Relaxed structures: Pbcn V2C(110) on Cmcm SnSe(111)

2 cells of V2C(110) on 2 of SnSe(111), with [1-10] along [11-2]; the film is strained by +3.9% and −4.1% in the plane and +0.4% along its normal. The learned potential PET-MAD placed the film on the substrate, for up to three pairs of terminations. DFT then relaxed up to 6 Å on each side of the interface, with the rest of the substrate held and the rest of the film rigid, and the same atoms of each slab alone.

The interface (32 C, 32 Se, 32 Sn and 64 V atoms), relaxed in r2SCAN+rVV10:
160
Lattice="4.4897 6.0574 0 -7.5081 6.0574 0 0 0 50.4" pbc="T T F"
Sn -2.3 6.625 7.23
Sn 3.699 6.625 7.23
Se -5.468 6.882 7.176
Se 0.531 6.882 7.176
Se -0.886 3.263 7.752
Se -2.396 9.321 7.752
Sn -4.072 3.403 7.859
Sn 1.927 3.403 7.859
Sn -5.324 6.078 9.877
Sn 0.675 6.078 9.877
Se -2.487 6.287 9.985
Se 3.512 6.287 9.985
Sn -0.868 2.951 10.533
Sn -2.377 9.009 10.533
Se -5.496 8.689 10.564
Se 0.503 8.689 10.564
Sn -2.349 5.312 12.915
Sn 3.65 5.312 12.915
Se -5.349 5.55 12.976
Se 0.65 5.55 12.976
Se -0.84 1.876 13.585
Se -2.349 7.933 13.585
Sn -5.349 8.172 13.646
Sn 0.65 8.172 13.646
Sn -5.33 4.569 15.821
Sn 0.669 4.569 15.821
Se -2.33 4.807 15.882
Se -3.84 10.865 15.882
Se -5.33 7.191 16.491
Se 0.669 7.191 16.491
Sn -0.821 1.372 16.552
Sn -2.33 7.429 16.552
Sn -2.311 3.826 18.727
Sn -3.82 9.884 18.727
Se 0.688 4.065 18.788
Se -0.821 10.122 18.788
Se -2.311 6.448 19.397
Se 3.688 6.448 19.397
Sn -5.311 6.686 19.458
Sn 0.688 6.686 19.458
Sn 0.707 3.084 21.633
Sn -0.802 9.141 21.633
Se -2.292 3.322 21.694
Se -3.801 9.38 21.694
Se -5.292 5.705 22.303
Se 0.707 5.705 22.303
Sn -2.292 5.944 22.364
Sn 3.707 5.944 22.364
Sn -2.429 2.408 24.383
Sn -3.917 8.447 24.437
Se 0.813 2.62 24.51
Se -0.7 8.622 24.549
Se -2.155 5.006 25.103
Sn -5.474 5.168 25.1
Sn 0.658 5.258 25.181
Se -3.716 11.012 25.166
Se -3.914 7.611 27.565
Sn 0.91 1.383 27.775
Se 0.3 4.103 27.818
Sn -2.666 5.078 28.025
Sn 2.606 4.448 29.109
Sn -1.306 7.513 29.119
Se -1.716 2.114 29.495
Se -5.407 5.183 29.562
V -0.183 0.167 30.126
V -3.945 3.208 30.109
V -0.266 5.098 30.112
V -4.04 7.991 30.076
V 0.53 2.482 30.926
V 1.545 6.544 30.948
V -2.217 9.567 30.934
V -3.223 5.547 30.967
C -1.439 5.215 31.72
C -5.198 8.214 31.706
V -1.948 3.217 31.76
V 2.771 4.168 31.804
V -5.716 6.226 31.811
V -0.958 7.234 31.809
C 0.798 8.209 31.805
C -2.975 11.225 31.813
C -0.289 2.705 32.696
V 0.206 4.707 32.715
C -4.036 5.736 32.729
C 1.95 5.763 32.719
V -3.556 7.746 32.738
C -1.8 8.798 32.712
V -0.755 0.664 32.782
V -4.507 3.699 32.774
V 1.449 2.339 33.554
V -2.284 5.387 33.561
V 1.214 7.386 33.593
V -2.548 10.405 33.592
V -1.223 2.832 34.477
V 2.287 4.804 34.478
V -4.987 5.859 34.486
V -1.462 7.846 34.482
V -0.013 0.446 35.285
V -3.763 3.477 35.285
C -1.987 4.444 35.35
V -0.238 5.481 35.302
V -3.993 8.506 35.299
C -5.745 7.474 35.353
C 0.252 7.494 35.363
C -3.506 10.519 35.364
C 1.409 5.011 36.249
C -2.345 8.04 36.249
C -0.827 1.991 36.252
V 0.957 2.962 36.311
C -4.581 5.019 36.252
V -2.797 5.99 36.311
V 1.895 7.032 36.311
V -1.859 10.061 36.311
V -1.573 3.598 37.135
V 3.104 4.65 37.143
V -5.327 6.627 37.135
V -0.65 7.678 37.143
V -0.464 1.054 38.025
V -4.218 4.082 38.025
V 0.467 5.138 38.033
V -3.287 8.167 38.033
V 1.699 2.743 38.864
C -2.508 3.73 38.899
V -2.055 5.772 38.864
C -0.276 6.75 38.906
C -6.262 6.759 38.899
V 1.478 7.775 38.857
C -4.03 9.779 38.906
V -2.276 10.804 38.857
C -1.384 1.255 39.8
C -5.138 4.284 39.8
C 0.895 4.283 39.804
C -2.859 7.311 39.804
V -0.876 3.28 39.867
V 2.684 5.267 39.869
V -4.63 6.309 39.867
V -1.07 8.295 39.869
V 0.319 0.883 40.652
V -3.435 3.912 40.652
V 0.135 5.88 40.66
V -3.619 8.908 40.66
V 1.271 3.429 41.629
V -2.483 6.458 41.629
V 2.236 7.492 41.628
V -1.518 10.521 41.628
V -1.354 4.105 42.351
V 3.506 5.014 42.363
V -5.108 7.134 42.351
V -0.248 8.042 42.363
C -3.035 3.063 42.514
C -6.789 6.092 42.514
C -0.766 6.075 42.52
C -4.52 9.104 42.52
V -0.323 1.547 43.148
V -4.077 4.576 43.148
V 0.88 5.398 43.196
V -2.874 8.427 43.196
C 0.19 3.514 43.31
C 2.572 6.42 43.308
C -3.565 6.543 43.31
C -1.182 9.449 43.308

The slab of Cmcm SnSe(111) alone (32 Se and 32 Sn atoms), relaxed in r2SCAN+rVV10:
64
Lattice="4.4897 6.0574 0 -7.5081 6.0574 0 0 0 34.56" pbc="T T F"
Se -5.468 6.882 6.821
Se 0.531 6.882 6.821
Sn -2.3 6.625 6.875
Sn 3.699 6.625 6.875
Se -0.886 3.263 7.397
Se -2.396 9.321 7.397
Sn -4.072 3.403 7.504
Sn 1.927 3.403 7.504
Sn -5.324 6.078 9.523
Sn 0.675 6.078 9.523
Se -2.487 6.287 9.63
Se 3.512 6.287 9.63
Sn -0.868 2.951 10.179
Se -5.496 8.689 10.209
Se 0.503 8.689 10.209
Sn -2.377 9.009 10.179
Sn -2.349 5.312 12.56
Sn 3.65 5.312 12.56
Se -5.349 5.55 12.621
Se 0.65 5.55 12.621
Se -0.84 1.876 13.23
Se -2.349 7.933 13.23
Sn -5.349 8.172 13.291
Sn 0.65 8.172 13.291
Sn -5.33 4.569 15.466
Sn 0.669 4.569 15.466
Se -2.33 4.807 15.527
Se -3.84 10.865 15.527
Se -5.33 7.191 16.136
Se 0.669 7.191 16.136
Sn -0.821 1.372 16.197
Sn -2.33 7.429 16.197
Sn -2.311 3.826 18.372
Se 0.688 4.065 18.433
Sn -3.82 9.884 18.372
Se -0.821 10.122 18.433
Se -2.311 6.448 19.042
Se 3.688 6.448 19.042
Sn -5.311 6.686 19.103
Sn 0.688 6.686 19.103
Sn 0.707 3.084 21.278
Se -2.292 3.322 21.339
Sn -0.802 9.141 21.278
Se -3.801 9.38 21.339
Se -5.292 5.705 21.948
Se 0.707 5.705 21.948
Sn -2.292 5.944 22.009
Sn 3.707 5.944 22.009
Sn -2.296 2.249 24.314
Se 0.85 2.585 24.305
Sn -3.805 8.306 24.314
Se -0.659 8.643 24.305
Se -2.128 4.956 24.93
Se -3.638 11.013 24.93
Sn -5.271 5.213 25.081
Sn 0.728 5.213 25.081
Sn 0.663 1.71 26.962
Sn -0.846 7.768 26.963
Se -2.09 1.843 27.145
Se -3.599 7.901 27.146
Se -5.085 4.25 27.743
Se 0.914 4.25 27.743
Sn -2.333 4.487 27.683
Sn -3.842 10.545 27.683

The strained slab of Pbcn V2C(110) alone (32 C and 64 V atoms), relaxed in r2SCAN+rVV10:
96
Lattice="4.4897 6.0574 0 -7.5081 6.0574 0 0 0 26.88" pbc="T T F"
V -0.012 4.938 6.935
V 4 6.3 6.908
V -3.768 7.967 6.936
V 0.243 9.335 6.91
V 0.52 2.523 7.628
V -3.233 5.553 7.628
V 1.629 6.537 7.65
V -2.127 9.566 7.651
V -1.922 3.202 8.289
V 2.767 4.224 8.292
C -1.458 5.213 8.267
V -5.676 6.23 8.288
V -0.986 7.253 8.292
C -5.213 8.242 8.267
C 0.833 8.185 8.373
C -2.922 11.213 8.375
V 0.21 4.76 9.305
V -3.545 7.789 9.305
V -0.692 0.673 9.37
C -0.284 2.719 9.352
V -4.446 3.702 9.368
C -4.037 5.748 9.353
C 1.986 5.761 9.385
C -1.768 8.79 9.385
V 1.507 2.375 10.171
V -2.246 5.403 10.171
V 1.231 7.422 10.207
V -2.523 10.451 10.208
V -1.209 2.862 11.096
V 2.319 4.83 11.107
V -4.963 5.891 11.096
V -1.435 7.858 11.106
V 0.016 0.476 11.929
V -3.738 3.504 11.929
V -0.214 5.511 11.939
V -3.968 8.54 11.939
C -1.963 4.476 11.97
C -5.717 7.504 11.97
C 0.284 7.519 11.983
C -3.47 10.547 11.983
C -0.795 2.023 12.874
V 0.989 2.994 12.933
C 1.441 5.043 12.872
C -4.549 5.051 12.874
V -2.765 6.022 12.933
V 1.927 7.064 12.933
C -2.313 8.072 12.872
V -1.828 10.093 12.933
V -1.541 3.63 13.758
V 3.135 4.681 13.765
V -5.295 6.659 13.758
V -0.619 7.71 13.765
V -0.432 1.086 14.647
V -4.186 4.114 14.647
V 0.498 5.17 14.656
V -3.256 8.199 14.656
V 1.731 2.775 15.486
C -2.477 3.762 15.521
V -2.024 5.804 15.486
C -6.231 6.791 15.521
C -0.244 6.782 15.528
V 1.509 7.807 15.479
C -3.998 9.81 15.528
V -2.245 10.836 15.479
C -1.353 1.287 16.423
C -5.106 4.316 16.423
C 0.926 4.315 16.426
C -2.828 7.343 16.426
V -0.844 3.312 16.49
V 2.716 5.299 16.491
V -4.598 6.341 16.49
V -1.038 8.327 16.491
V 0.35 0.915 17.274
V -3.404 3.944 17.274
V 0.167 5.912 17.282
V -3.587 8.94 17.282
V 1.303 3.461 18.251
V -2.451 6.49 18.251
V 2.267 7.524 18.251
V -1.487 10.553 18.251
V -1.322 4.137 18.974
V 3.538 5.045 18.985
V -5.076 7.166 18.974
V -0.216 8.074 18.985
C -3.003 3.095 19.137
C -6.757 6.124 19.137
C -0.734 6.107 19.143
C -4.489 9.136 19.143
V -0.292 1.579 19.771
V -4.046 4.608 19.771
V 0.912 5.43 19.819
V -2.842 8.458 19.819
C 0.221 3.546 19.932
C 2.603 6.452 19.93
C -3.533 6.575 19.932
C -1.151 9.481 19.93

The interface (32 C, 32 Se, 32 Sn and 64 V atoms), relaxed in r2SCAN+rVV10:
160
Lattice="4.4897 6.0574 0 -7.5081 6.0574 0 0 0 50.4" pbc="T T F"
Se -5.468 6.882 7.304
Se 0.531 6.882 7.304
Sn -2.3 6.625 7.358
Sn 3.699 6.625 7.358
Se -0.886 3.263 7.88
Se -2.396 9.321 7.88
Sn -4.072 3.403 7.987
Sn 1.927 3.403 7.987
Sn -5.324 6.078 10.005
Sn 0.675 6.078 10.005
Se -2.487 6.287 10.113
Se 3.512 6.287 10.113
Sn -0.868 2.951 10.662
Se -5.496 8.689 10.692
Se 0.503 8.689 10.692
Sn -2.377 9.009 10.662
Sn -2.349 5.312 13.043
Sn 3.65 5.312 13.043
Se -5.349 5.55 13.104
Se 0.65 5.55 13.104
Se -0.84 1.876 13.713
Se -2.349 7.933 13.713
Sn -5.349 8.172 13.774
Sn 0.65 8.172 13.774
Sn -5.33 4.569 15.949
Sn 0.669 4.569 15.949
Se -2.33 4.807 16.01
Se -3.84 10.865 16.01
Se -5.33 7.191 16.619
Se 0.669 7.191 16.619
Sn -0.821 1.372 16.68
Sn -2.33 7.429 16.68
Sn -2.311 3.826 18.855
Se 0.688 4.065 18.916
Sn -3.82 9.884 18.855
Se -0.821 10.122 18.916
Se -2.311 6.448 19.525
Se 3.688 6.448 19.525
Sn -5.311 6.686 19.586
Sn 0.688 6.686 19.586
Sn 0.707 3.084 21.761
Se -2.292 3.322 21.822
Sn -0.802 9.141 21.761
Se -3.801 9.38 21.822
Se -5.292 5.705 22.431
Se 0.707 5.705 22.431
Sn -2.292 5.944 22.492
Sn 3.707 5.944 22.492
Sn -3.917 8.375 24.495
Se -0.686 8.582 24.527
Se 0.808 2.591 24.674
Sn -2.31 2.369 24.811
Sn 0.543 5.203 25.197
Se -2.162 5.027 25.288
Sn -5.306 5.106 25.312
Se -3.607 10.947 25.299
Sn 2.549 5.301 27.683
Se -0.06 9.262 27.701
Sn -1.725 2.277 28.064
Se 1.31 3.01 28.46
Sn -2.94 5.205 28.502
Se -6.18 5.907 28.561
Sn -2.961 8.964 28.834
Se -0.088 6.227 29.111
V -0.744 4.095 30.014
V 3.991 5.414 30.033
V -4.687 7.18 29.975
V 0.234 8.414 29.974
V 1.794 3.626 30.824
V -5.475 4.702 30.781
C 2.283 5.648 30.801
C -3.732 5.697 30.804
V -1.953 6.705 30.807
C -1.467 8.731 30.78
V -1.682 1.579 30.865
C 0.022 2.597 30.967
V -2.937 4.16 31.736
C -1.158 5.104 31.718
V 0.64 6.131 31.652
C -4.88 8.134 31.72
C 1.119 8.145 31.718
V -3.121 9.19 31.742
C -2.638 11.185 31.763
V -6.666 7.162 31.883
V 3.153 5.454 32.645
V -4.122 6.552 32.618
V -0.592 8.498 32.616
V -0.425 3.541 32.668
V -2.431 1.974 33.488
V -6.146 5.009 33.503
V -1.442 6.075 33.476
V -5.205 9.087 33.505
V 0.111 1.345 34.334
V -3.618 4.372 34.307
V 1.075 5.389 34.323
V -2.674 8.423 34.322
C 0.594 3.378 34.397
C -3.159 6.409 34.382
C 2.82 6.429 34.393
C -0.917 9.456 34.383
C -2.823 2.819 35.276
V -1.056 3.835 35.335
C -6.577 5.848 35.276
C -0.57 5.856 35.274
V -4.81 6.864 35.335
V -0.118 7.905 35.335
C -4.324 8.885 35.274
V -3.872 10.934 35.335
V 1.49 3.189 36.168
V -2.264 6.218 36.168
V 2.412 7.269 36.16
V -1.342 10.297 36.16
V -3.187 3.756 37.049
V -6.941 6.785 37.049
V 0.373 5.729 37.058
V -3.381 8.758 37.058
C -1.128 1.089 37.943
V -0.644 3.107 37.88
C -4.882 4.118 37.943
C 1.124 4.124 37.942
V 2.909 5.097 37.884
V -4.398 6.136 37.88
C -2.63 7.152 37.942
V -0.845 8.126 37.884
C -2.281 3.563 38.829
C -6.035 6.592 38.829
C -0.04 6.576 38.828
C -3.795 9.605 38.828
V -1.826 5.609 38.878
V 1.723 7.6 38.879
V -5.58 8.638 38.878
V -2.031 10.629 38.879
V -0.228 0.909 39.71
V -3.982 3.938 39.71
V 0.72 4.975 39.705
V -3.035 8.004 39.705
V -1.377 3.423 40.598
V -5.131 6.452 40.598
V -0.385 7.457 40.597
V -4.139 10.486 40.597
C -0.596 1.793 41.462
V 1.175 2.798 41.54
C -4.35 4.822 41.462
C 1.638 4.821 41.45
V -2.579 5.827 41.54
V 2.154 6.815 41.522
C -2.116 7.849 41.45
V -1.6 9.844 41.522
V -3.464 3.217 42.262
V -0.057 5.339 42.321
V -7.218 6.245 42.262
V -3.811 8.368 42.321
C -1.759 4.282 42.547
C -5.513 7.31 42.547
C 0.534 7.307 42.551
C -3.22 10.336 42.551
V -0.847 2.737 43.11
V 2.568 4.756 43.111
V -4.601 5.766 43.11
V -1.186 7.785 43.111

The strained slab of Pbcn V2C(110) alone (32 C and 64 V atoms), relaxed in r2SCAN+rVV10:
96
Lattice="4.4897 6.0574 0 -7.5081 6.0574 0 0 0 26.88" pbc="T T F"
V -0.848 4.207 6.935
V -4.595 7.237 6.934
V 0.281 8.28 6.931
V -3.475 11.308 6.931
C 0.078 2.658 7.467
C -3.674 5.685 7.467
C 2.283 5.709 7.458
C -1.47 8.739 7.459
V -1.637 1.586 7.729
V -5.39 4.615 7.73
V 1.759 3.733 7.789
V -1.994 6.764 7.792
V 0.674 6.199 8.515
V -3.08 9.228 8.515
V -2.864 4.177 8.557
C -1.08 5.173 8.579
V -6.619 7.206 8.554
C -4.835 8.202 8.578
C 1.182 8.204 8.603
C -2.573 11.233 8.602
V -0.322 3.524 9.434
V 3.175 5.526 9.441
V -4.076 6.553 9.433
V -0.579 8.555 9.441
V -2.416 1.958 10.338
V -6.17 4.987 10.338
V -1.447 6.044 10.33
V -5.201 9.072 10.329
V 0.122 1.333 11.147
V -3.632 4.362 11.147
V 1.079 5.375 11.141
V -2.675 8.404 11.141
C 0.587 3.364 11.214
C -3.167 6.393 11.214
C 2.834 6.411 11.221
C -0.921 9.44 11.221
C -2.818 2.811 12.107
C -6.572 5.839 12.107
C -0.565 5.848 12.105
C -4.319 8.877 12.105
V -1.051 3.827 12.166
V -4.805 6.855 12.166
V -0.113 7.897 12.166
V -3.867 10.926 12.166
V 1.495 3.18 12.998
V -2.26 6.209 12.998
V 2.417 7.261 12.991
V -1.337 10.289 12.991
V -3.182 3.748 13.88
V 0.377 5.721 13.889
V -6.936 6.776 13.88
V -3.377 8.749 13.889
V -0.639 3.099 14.71
V 2.914 5.088 14.715
V -4.393 6.127 14.71
V -0.84 8.117 14.715
C -1.123 1.081 14.773
C -4.877 4.11 14.773
C 1.129 4.115 14.773
C -2.625 7.144 14.773
C -2.276 3.555 15.659
V -1.821 5.601 15.709
C -6.03 6.583 15.659
C -0.036 6.568 15.658
V 1.728 7.592 15.709
V -5.575 8.629 15.709
C -3.79 9.597 15.658
V -2.026 10.621 15.709
V -0.223 0.901 16.54
V -3.977 3.93 16.54
V 0.724 4.967 16.535
V -3.03 7.996 16.535
V -1.372 3.414 17.428
V -5.126 6.443 17.428
V -0.38 7.449 17.427
V -4.134 10.478 17.427
C -0.591 1.785 18.293
C -4.345 4.814 18.293
C 1.643 4.812 18.281
C -2.111 7.841 18.281
V 1.18 2.79 18.371
V -2.574 5.818 18.371
V 2.159 6.807 18.353
V -1.595 9.835 18.353
V -3.459 3.208 19.092
V -7.213 6.237 19.092
V -0.052 5.331 19.151
V -3.806 8.359 19.151
C -1.754 4.273 19.377
C -5.508 7.302 19.377
C 0.539 7.299 19.381
C -3.216 10.328 19.381
V -0.842 2.729 19.941
V 2.573 4.748 19.942
V -4.596 5.758 19.941
V -1.181 7.777 19.942
